Relaxed crystal structures

Ag3AsS4 (Pmn21), relaxed in r2SCAN:
{"group": "Pmn2_1", "cell": {"a": 7.815, "b": 6.989, "c": 6.615}, "sites": [["Ag", "4b", 0.2324, 0.3097, 0.005], ["Ag", "2a", 0.5, 0.8506, 0.9645], ["As", "2a", 0, 0.8141, -0.0142], ["S", "4b", 0.2294, 0.6589, 0.881], ["S", "2a", 0, 0.1024, 0.8545], ["S", "2a", 0.5, 0.1869, 0.8165]]}

LiAg2VS4 (Pmn21), relaxed in r2SCAN:
{"group": "Pmn2_1", "cell": {"a": 7.722, "b": 6.796, "c": 6.585}, "sites": [["Ag", "4b", 0.2475, 0.3203, 0], ["Li", "2a", 0.5, 0.847, 0.9823], ["V", "2a", 0, 0.8253, -0.0198], ["S", "4b", 0.2324, 0.6737, 0.8789], ["S", "2a", 0, 0.1198, 0.8574], ["S", "2a", 0.5, 0.166, 0.8068]]}

LiAg2SbS4 (Pmn21), relaxed in r2SCAN:
{"group": "Pmn2_1", "cell": {"a": 7.979, "b": 7.086, "c": 6.656}, "sites": [["Ag", "4b", 0.2426, 0.3227, 0.003], ["Li", "2a", 0.5, 0.8468, 0.9821], ["Sb", "2a", 0, 0.8276, 0.9921], ["S", "4b", 0.2433, 0.6658, 0.8825], ["S", "2a", 0, 0.134, 0.8534], ["S", "2a", 0.5, 0.1649, 0.8464]]}

LiAg2SbSeS3 (Pmn21), relaxed in r2SCAN:
{"group": "Pmn2_1", "cell": {"a": 8.045, "b": 7.137, "c": 6.766}, "sites": [["Ag", "4b", 0.2288, 0.3269, 0.005], ["Li", "2a", 0.5, 0.8287, 0.9822], ["Sb", "2a", 0, 0.828, 0.9843], ["S", "4b", 0.2403, 0.6632, 0.8767], ["S", "2a", 0, 0.1324, 0.846], ["Se", "2a", 0.5, 0.1647, 0.8521]]}

LiAg2SbS4 (I-42m), relaxed in r2SCAN:
{"group": "I-42m", "cell": {"a": 5.729, "c": 11.522}, "sites": [["Li", "2a", 0, 0, 0], ["Ag", "4d", 0, 0.5, 0.25], ["Sb", "2b", 0, 0, 0.5], ["S", "8i", 0.2599, 0.2599, 0.1173]]}

LiAg2AsTeS3 (Pmn21), relaxed in r2SCAN:
{"group": "Pmn2_1", "cell": {"a": 8.111, "b": 6.953, "c": 6.852}, "sites": [["Ag", "4b", 0.2155, 0.3219, 0], ["Li", "2a", 0.5, 0.8055, 0.9738], ["As", "2a", 0, 0.8234, 0.9545], ["S", "4b", 0.2226, 0.6636, 0.8601], ["S", "2a", 0, 0.1149, 0.8315], ["Te", "2a", 0.5, 0.1754, 0.8275]]}

Li2Ag4As2TeS7 (Pm), relaxed in r2SCAN:
{"group": "Pm", "cell": {"a": 6.95, "b": 7.927, "c": 6.658, "beta": 88.26}, "sites": [["Ag", "2c", 0.325, 0.1903, 0], ["Ag", "1b", 0.8271, 0.5, 0.9673], ["As", "1a", 0.825, 0, 0.9546], ["S", "2c", 0.6701, 0.2233, 0.8508], ["S", "1a", 0.1107, 0, 0.8076], ["Te", "1b", 0.2107, 0.5, 0.8401], ["Li", "2c", 0.7084, 0.2548, 0.4717], ["Ag", "1a", 0.1714, 0, 0.4003], ["As", "1b", 0.1967, 0.5, 0.4604], ["S", "2c", 0.3624, 0.2743, 0.3601], ["S", "1b", 0.9018, 0.5, 0.3531], ["S", "1a", 0.8232, 0, 0.2855]]}

Ag2CdGeTeS3 (Pmn21), relaxed in r2SCAN:
{"group": "Pmn2_1", "cell": {"a": 7.933, "b": 7.181, "c": 6.989}, "sites": [["Ag", "4b", 0.2108, 0.3371, 0], ["Cd", "2a", 0.5, 0.8401, 0.9677], ["Ge", "2a", 0, 0.8306, 0.9472], ["S", "4b", 0.2291, 0.6668, 0.8543], ["S", "2a", 0, 0.1209, 0.836], ["Te", "2a", 0.5, 0.1975, 0.8144]]}

LiAg2SbSeS3 (Pc), relaxed in r2SCAN:
{"group": "Pn", "cell": {"a": 8.129, "b": 7.012, "c": 6.78, "beta": 89.63}, "sites": [["Li", "2a", 0.24, 0.3277, 0], ["Ag", "2a", 0.7719, 0.3309, 0.0072], ["Ag", "2a", 0.5111, 0.8283, 0.9905], ["Sb", "2a", 0.0093, 0.8259, 0.9862], ["S", "2a", 0.2468, 0.6564, 0.8784], ["S", "2a", 0.774, 0.668, 0.8606], ["S", "2a", 0.0143, 0.143, 0.8677], ["Se", "2a", 0.5003, 0.1858, 0.8535]]}

LiAg2SbSeS3 (P21/c), relaxed in r2SCAN:
{"group": "P2_1/n", "cell": {"a": 8.249, "b": 14.286, "c": 6.635, "beta": 89.38}, "sites": [["Ag", "4e", 0.5626, 0.1959, 0.3611], ["Li", "4e", 1.0156, 0.1608, 0.3206], ["Ag", "4e", 0.7726, 0.4339, 0.1702], ["Sb", "4e", 0.2535, 0.4133, 0.3336], ["S", "4e", 0.021, 0.3271, 0.2324], ["S", "4e", 0.4895, 0.3436, 0.1914], ["S", "4e", 0.2724, 0.4042, 0.691], ["Se", "4e", 0.2133, 0.5796, 0.2426]]}

LiAg2SbSeS3 (P1), relaxed in r2SCAN:
{"group": "P1", "cell": {"a": 5.833, "b": 5.847, "c": 6.991, "alpha": 65.22, "beta": 65.32, "gamma": 89.53}, "sites": [["Ag", "1a", 0.996, 0.996, 0.992], ["Sb", "1a", 0.4941, 0.4935, 1.007], ["Ag", "1a", 0.7137, 0.2468, 0.5205], ["Li", "1a", 0.2489, 0.7184, 0.5177], ["Se", "1a", 0.1284, 0.1135, 0.2687], ["S", "1a", 0.6034, 0.6194, 0.2441], ["S", "1a", 0.3744, 0.8381, 0.7571], ["S", "1a", 0.8556, 0.3913, 0.7563]]}
